Relaxed point defects in Y2Pt2O7 (Fd-3m)

Each is one defect in a periodic cell, named by the atoms that it adds and removes. Nearby atoms may have rearranged, and its site needn't be the most stable one. Unless it was free, the lattice is the bulk crystal's, which may come from another functional.

Ca in place of one Y atom (CaO112Pt32Y31, charge -1), relaxed in r2SCAN+rVV10:
176
Lattice="-10.1586 0 10.1586 0 10.1586 10.1586 -10.1586 10.1586 0" pbc="T T T"
Pt 0.001 0.001 0.002
Pt -5.081 5.078 0.007
O -0.918 1.271 1.271
O -3.81 4.153 1.274
O -6.004 6.349 1.275
O -8.888 9.238 1.271
Pt -2.54 5.079 2.54
Y -10.161 7.619 2.541
Pt -5.079 7.618 2.54
Y -12.699 10.156 2.541
Pt -10.156 12.7 2.542
O -3.811 6.348 3.462
O -8.888 11.429 3.463
O -6.348 3.811 3.811
O -3.461 3.811 3.811
O -6.348 6.699 3.811
O -11.426 8.892 3.807
O -8.539 8.888 3.81
O -11.429 11.78 3.81
O -3.81 1.274 4.156
O -8.884 6.348 4.156
Pt -5.081 0.006 5.078
Pt -2.54 2.54 5.08
Pt -10.152 5.077 5.078
Y -5.08 5.079 5.08
Pt -0.007 5.081 5.081
Pt -7.619 7.618 5.08
Y -2.539 7.62 5.081
Y -10.159 10.158 5.079
Pt -5.078 10.152 5.081
O -6.349 8.884 6.003
O -11.433 13.968 6.003
O -6.004 1.275 6.349
O -3.811 3.459 6.348
O -8.884 4.153 6.349
O -11.073 6.345 6.345
O -6.697 6.347 6.348
O -3.811 6.347 6.349
O -8.889 8.537 6.349
O -13.972 9.242 6.345
O -11.779 11.429 6.349
O -0.925 6.352 6.352
O -3.806 9.232 6.352
O -8.891 11.425 6.352
O -5.994 11.416 6.356
O -8.902 14.321 6.357
O -6.348 3.811 6.697
O -11.429 8.888 6.697
Y -10.161 2.541 7.619
Pt -5.079 2.54 7.619
Pt -7.619 5.079 7.619
Y -2.539 5.08 7.621
Pt -10.161 7.616 7.617
Y -5.078 7.62 7.62
Pt -0.001 7.621 7.622
Y -17.777 10.156 7.619
Pt -12.701 10.156 7.617
Y -7.619 10.161 7.618
Pt -2.537 10.157 7.622
Y -10.156 12.698 7.618
Pt -5.08 12.694 7.624
Pt -7.624 15.239 7.624
O -8.888 6.349 8.539
O -13.969 11.429 8.539
O -3.803 11.424 8.547
O -8.894 16.514 8.547
O -11.426 3.807 8.892
O -8.539 3.81 8.889
O -6.349 6.005 8.885
O -11.429 6.698 8.888
O -16.511 8.892 8.892
O -13.621 8.889 8.889
O -9.241 8.887 8.888
O -6.349 8.888 8.888
O -3.463 8.888 8.888
O -11.43 11.078 8.888
O -16.507 11.78 8.888
O -6.355 11.773 8.893
O -14.314 13.968 8.884
O -11.43 13.968 8.887
O -8.546 13.962 8.894
O -11.43 16.856 8.888
O -8.888 1.27 9.241
O -13.972 6.345 9.245
O -3.807 6.352 9.235
O -8.891 11.426 9.238
Y -12.698 2.541 10.156
Y -10.159 5.079 10.159
Pt -5.078 5.081 10.153
Y -17.777 7.619 10.157
Pt -12.701 7.617 10.156
Y -7.619 7.617 10.161
Pt -2.537 7.621 10.158
Y -15.238 10.158 10.159
Pt -10.16 10.157 10.158
Y -5.079 10.158 10.159
Pt -17.776 12.7 10.161
Y -12.699 12.698 10.161
Pt -7.621 12.696 10.16
Y -10.159 15.238 10.159
O -11.429 8.888 11.076
O -16.504 13.972 11.072
O -6.352 13.965 11.083
O -11.427 19.049 11.08
O -8.889 3.46 11.429
O -11.779 6.348 11.429
O -8.891 6.351 11.427
O -5.995 6.356 11.416
O -13.969 8.537 11.429
O -3.804 8.544 11.424
O -8.89 9.235 11.426
O -16.855 11.428 11.429
O -13.966 11.425 11.426
O -11.08 11.427 11.427
O -6.696 11.429 11.43
O -3.809 11.429 11.43
O -8.888 13.619 11.43
O -13.961 14.321 11.415
O -11.771 16.513 11.424
O -8.888 16.507 11.43
O -11.429 3.81 11.779
O -16.507 8.888 11.779
O -6.355 8.893 11.771
O -11.424 13.962 11.771
Y -10.157 7.618 12.698
Pt -5.079 7.623 12.693
Pt -17.776 10.161 12.7
Y -12.699 10.161 12.698
Pt -7.622 10.16 12.696
Y -15.228 12.721 12.721
Pt -10.157 12.696 12.696
Y -5.081 12.697 12.697
Y -17.755 15.248 12.722
Pt -12.693 15.237 12.693
Y -7.62 15.237 12.697
O -8.887 11.43 13.622
O -13.936 16.539 13.593
O -16.539 13.937 13.936
O -13.592 13.935 13.936
O -16.54 16.885 13.937
O -11.434 6.005 13.969
O -14.314 8.884 13.969
O -11.43 8.888 13.968
O -8.547 8.894 13.962
O -16.504 11.074 13.972
O -6.353 11.085 13.965
O -11.423 11.772 13.962
O -19.403 13.972 13.973
O -9.234 13.964 13.965
O -11.416 16.154 13.961
O -14.324 19.059 13.962
O -8.902 6.356 14.324
O -13.961 11.415 14.324
Pt -7.624 7.624 15.238
Y -10.159 10.158 15.238
Y -17.754 12.721 15.249
Pt -12.693 12.693 15.238
Y -7.62 12.697 15.237
Ca -15.237 15.238 15.237
Y -12.721 17.755 15.228
O -11.416 13.96 16.152
O -16.515 19.061 16.152
O -8.894 8.544 16.514
O -11.771 11.423 16.514
O -8.888 11.429 16.508
O -13.937 13.59 16.539
O -16.884 16.541 16.541
O -13.937 16.539 16.54
O -11.43 8.887 16.854
O -16.54 13.936 16.884
Y -12.721 15.227 17.755
Y -15.249 17.755 17.755
O -11.427 11.082 19.05
O -19.396 19.049 19.05
O -14.323 13.961 19.06
O -16.516 16.154 19.061
